Relaxed point defects in YSF (P213)

Each is one defect in a periodic cell, named by the atoms that it adds and removes. Nearby atoms may have rearranged, and its site needn't be the most stable one. Unless it was free, the lattice is the bulk crystal's, which may come from another functional.

One F vacancy (F15S16Y16, charge -1), relaxed in r2SCAN+rVV10:
47
Lattice="6.0698 -6.0698 -6.0698 6.0698 6.0698 -6.0698 6.0698 -6.0698 6.0698" pbc="T T T"
F 13.155 -1.021 -10.12
F 10.126 -2.014 -8.09
S 7.186 -1.919 -7.18
S 13.248 -1.922 -7.186
S 7.187 4.144 -7.175
F 8.086 1.019 -7.086
Y 15.468 -3.354 -6.37
Y 9.411 -3.338 -6.375
Y 9.399 2.734 -6.36
Y 6.348 -5.79 -5.79
Y 12.451 -5.749 -5.756
Y 6.386 0.31 -5.75
F 11.108 -4.05 -5.053
S 10.222 -7.182 -4.954
S 16.283 -7.177 -4.95
S 10.208 -1.101 -4.972
S 7.972 -4.165 -4.169
S 14.06 -4.144 -4.142
S 7.999 1.915 -4.144
F 13.156 -7.081 -4.049
F 7.087 -1.032 -4.047
F 13.139 -1.006 -4.046
Y 5.768 3.328 -3.355
Y 5.761 -2.727 -3.336
Y 11.729 -2.683 -3.298
Y 8.802 -6.374 -2.73
Y 14.871 -6.363 -2.737
Y 8.841 -0.411 -2.679
F 10.115 -8.091 -2.014
F 4.048 -2.01 -2.016
S 4.955 -4.952 -1.916
S 11.045 -4.978 -1.933
S 4.953 1.111 -1.923
S 7.164 -1.932 -1.097
F 8.092 -5.053 -1.033
F 2.016 1.017 -1.026
F 8.092 1.001 -1.007
Y 9.459 -3.302 -0.407
Y 6.388 -5.755 0.311
F 11.117 -10.119 1.018
F 5.052 -4.053 1.02
F 11.135 -4.046 1
S 10.216 -7.184 1.111
S 7.992 -4.14 1.915
Y 5.775 -2.738 2.731
Y 8.781 -6.371 3.328
S 4.962 -4.948 4.146

One F vacancy (F15S16Y16, charge -3), loosely relaxed in r2SCAN+rVV10:
47
Lattice="6.0698 -6.0698 -6.0698 6.0698 6.0698 -6.0698 6.0698 -6.0698 6.0698" pbc="T T T"
F 13.152 -1.041 -10.139
Y 8.802 -0.273 -8.78
F 10.104 -2.03 -8.056
S 7.181 -1.918 -7.158
S 13.247 -1.903 -7.186
S 7.286 4.112 -7.205
F 8.123 1.033 -7.05
Y 15.462 -3.334 -6.403
Y 9.399 -3.353 -6.342
Y 6.232 -5.914 -5.905
Y 12.457 -5.745 -5.768
Y 6.396 0.321 -5.74
F 11.059 -4.081 -5.02
S 10.219 -1.083 -5.013
F 5.042 2.009 -5.033
S 16.25 -7.213 -4.869
S 7.839 -4.258 -4.302
S 14.035 -4.125 -4.15
S 8.008 1.897 -4.13
F 13.159 -7.038 -4.021
F 7.107 -1.068 -4.041
Y 5.786 -2.754 -3.375
Y 11.87 -8.775 -3.342
Y 5.784 3.336 -3.342
Y 11.647 -2.667 -3.216
Y 8.822 -6.274 -2.753
Y 8.92 -0.478 -2.66
F 10.05 -8.098 -2.077
F 4.12 -2.008 -2.041
S 11.109 -5.046 -1.914
S 4.972 -4.95 -1.913
S 4.964 1.118 -1.915
S 7.143 -1.929 -1.084
F 2.018 1.006 -1.052
F 8.088 -5.04 -1.013
F 8.118 0.992 -0.998
Y 9.494 -3.238 -0.498
Y 3.372 -3.322 -0.285
Y 6.4 -5.764 0.338
F 11.05 -10.146 0.993
F 5.063 -4.042 1.037
S 10.227 -7.193 1.1
S 4.16 -1.103 1.099
S 7.997 -4.136 1.908
F 7.087 -7.085 2.035
Y 8.803 -6.369 3.333
S 4.974 -4.888 4.104

One F vacancy (F15S16Y16, charge -2, atomic moments summing to 0.6 μB), relaxed in r2SCAN+rVV10:
47
Lattice="6.0698 -6.0698 -6.0698 6.0698 6.0698 -6.0698 6.0698 -6.0698 6.0698" pbc="T T T"
F 13.148 -1.031 -10.133
F 10.111 -2.019 -8.081
S 7.18 -1.914 -7.18
S 13.243 -1.913 -7.196
S 7.233 4.14 -7.183
F 8.09 1.03 -7.082
Y 9.401 -3.339 -6.364
Y 15.459 -3.349 -6.385
Y 6.298 -5.836 -5.841
Y 12.447 -5.739 -5.76
Y 6.384 0.319 -5.751
F 11.074 -4.06 -5.041
S 10.21 -1.084 -5
S 16.267 -7.181 -4.916
S 7.907 -4.215 -4.235
S 14.049 -4.134 -4.15
F 7.087 -1.049 -4.057
S 7.991 1.912 -4.147
F 13.155 -7.064 -4.041
F 13.139 -1.002 -4.047
Y 5.772 -2.737 -3.353
Y 5.763 3.333 -3.36
Y 11.686 -2.672 -3.25
Y 14.867 -6.351 -2.732
Y 8.805 -6.341 -2.742
Y 8.867 -0.437 -2.679
F 10.088 -8.095 -2.037
F 4.073 -2.014 -2.036
S 11.064 -5.016 -1.936
S 4.954 -4.95 -1.919
S 4.947 1.118 -1.922
S 7.135 -1.923 -1.089
F 8.082 -5.048 -1.039
F 2.01 1.018 -1.044
F 8.095 1 -1.005
Y 9.467 -3.26 -0.462
Y 3.338 -3.328 -0.291
Y 6.391 -5.754 0.316
F 11.088 -10.127 1.004
F 5.054 -4.044 1.021
F 11.127 -4.045 1
S 10.216 -7.188 1.105
S 4.149 -1.109 1.107
S 7.991 -4.138 1.908
Y 5.782 -2.726 2.724
Y 8.782 -6.375 3.327
S 4.962 -4.918 4.126

One F vacancy (F15S16Y16, atomic moments summing to 0.5 μB), relaxed in r2SCAN+rVV10:
47
Lattice="6.0698 -6.0698 -6.0698 6.0698 6.0698 -6.0698 6.0698 -6.0698 6.0698" pbc="T T T"
F 13.154 -1.02 -10.124
F 10.126 -2.011 -8.078
S 11.024 1.11 -7.989
S 13.245 -1.925 -7.18
F 14.151 -5.041 -7.087
F 8.08 1.015 -7.092
Y 9.409 -3.349 -6.373
Y 15.477 -3.339 -6.374
Y 9.402 2.73 -6.376
Y 6.366 -5.771 -5.772
Y 12.451 -5.764 -5.769
Y 6.372 0.312 -5.765
F 11.122 -4.063 -5.059
F 5.054 2.014 -5.042
S 10.218 -1.138 -4.906
S 7.982 -4.155 -4.157
F 13.153 -7.091 -4.057
S 14.067 -4.15 -4.145
F 7.082 -1.017 -4.062
S 7.995 1.926 -4.149
Y 5.764 -2.729 -3.347
Y 11.838 -2.731 -3.344
Y 5.764 3.338 -3.339
Y 8.79 -6.374 -2.73
Y 14.868 -6.378 -2.736
Y 8.794 -0.303 -2.729
F 10.123 -8.08 -2.015
F 4.06 -2.012 -2.011
S 11.004 -4.91 -1.921
S 4.958 1.108 -1.926
S 11.024 1.098 -1.926
S 13.248 -7.99 -1.113
S 7.23 -1.922 -1.135
S 13.234 -1.928 -1.114
F 8.076 -5.058 -1.018
F 2.015 1.015 -1.022
Y 9.409 -3.347 -0.3
Y 6.373 -5.767 0.312
F 11.117 -10.122 1.015
F 5.047 -4.057 1.014
S 10.214 -7.179 1.108
S 4.15 -1.113 1.11
S 10.211 -1.115 1.097
S 7.988 -4.144 1.926
F 7.098 -7.086 2.013
Y 5.76 -2.736 2.729
Y 8.798 -6.376 3.338

One F vacancy (F35S36Y36, charge +1), relaxed in r2SCAN+rVV10:
107
Lattice="0 -6.0698 -12.1396 -12.1396 0 6.0698 -6.0698 12.1396 0" pbc="T T T"
F -1.015 -4.051 -11.122
S -4.139 -4.134 -10.206
S -4.138 1.927 -10.205
F -5.053 -1.013 -10.103
F -5.057 5.052 -10.117
Y -6.372 -2.726 -9.392
Y -6.369 3.332 -9.421
Y -9.409 -0.314 -8.796
Y -3.328 -0.305 -8.797
Y -9.389 5.772 -8.818
F -1.951 -1.988 -8.081
F -8.07 4.059 -8.099
S -7.177 -4.972 -8.009
F -8.061 -1.999 -8.029
S -7.168 1.091 -7.984
S -7.151 7.19 -8.009
S -11.013 -1.927 -7.174
S -4.946 -1.936 -7.163
S -11.008 4.134 -7.188
S -4.969 4.129 -7.178
F -10.11 -5.061 -7.092
F -10.109 1.012 -7.082
F -4.038 1.008 -7.074
F -10.102 7.084 -7.104
Y -8.788 -3.365 -6.358
Y -2.698 -3.34 -6.417
Y -14.885 2.734 -6.376
Y -8.772 2.731 -6.408
Y -11.832 -5.768 -5.771
Y -11.872 0.327 -5.807
Y -5.749 0.303 -5.756
Y -11.814 6.343 -5.802
Y -5.8 6.33 -5.747
F -7.04 -4.089 -5.071
F -13.175 2.033 -5.054
F -7.071 8.09 -5.07
S -14.072 -1.107 -4.969
S -1.897 -1.111 -4.978
F -7.113 1.972 -5.03
S -8.006 4.932 -4.951
S -14.078 4.982 -4.955
S -7.949 -1.203 -4.759
S -10.225 -4.156 -4.166
S -10.249 2.008 -4.196
S -10.13 7.948 -4.181
F -11.133 -0.971 -4.098
F -4.96 -1.025 -4.089
S -4.145 1.932 -4.144
F -5.063 5.026 -4.035
F -11.147 5.078 -4.033
Y -6.168 -2.808 -3.414
Y -12.415 -2.715 -3.375
Y -6.38 3.316 -3.332
Y -12.487 3.369 -3.341
Y -6.407 9.414 -3.329
Y -9.484 -0.098 -2.813
Y -3.311 -0.278 -2.729
Y -9.403 5.734 -2.711
Y -15.512 5.792 -2.721
F -8.088 4.031 -2.005
F -14.151 4.116 -1.993
F -8.11 10.117 -2.02
S -13.236 1.123 -1.931
S -7.207 1.077 -1.906
S -1.094 1.113 -1.931
S -7.193 7.17 -1.914
S -13.348 7.383 -1.889
S -10.828 -1.881 -1.208
S -4.977 4.119 -1.091
S -11.049 4.167 -1.104
S -11.059 10.227 -1.134
F -4.053 1.017 -1.016
F -10.16 1.106 -1.027
F -16.236 7.074 -0.976
F -10.164 7.11 -1.05
F -4.056 7.071 -1.003
Y -14.865 2.74 -0.309
Y -2.727 2.723 -0.296
Y -8.801 2.751 -0.268
Y -8.808 8.791 -0.303
Y -14.952 8.728 -0.105
Y -11.822 0.311 0.308
Y -5.756 0.318 0.318
Y -11.84 6.392 0.31
Y -5.762 6.371 0.318
F -13.147 2.024 1.011
F -7.085 2.019 1.028
F -7.093 8.079 1.019
S -7.986 -1.132 1.083
S -14.077 4.979 1.11
S -7.995 4.962 1.129
F -13.165 8.062 1.094
S -7.997 11.028 1.092
S -10.215 1.918 1.935
S -10.21 7.994 1.924
F -11.101 -1.053 1.985
F -11.127 5.064 2.015
S -16.336 7.954 1.998
F -11.112 11.126 2.011
Y -12.442 3.349 2.727
Y -12.424 9.42 2.749
Y -9.415 -0.314 3.337
Y -15.491 5.725 3.371
F -14.15 4.041 4.059
S -13.27 7.185 4.135
F -14.155 10.126 4.051
S -17.11 10.21 4.952
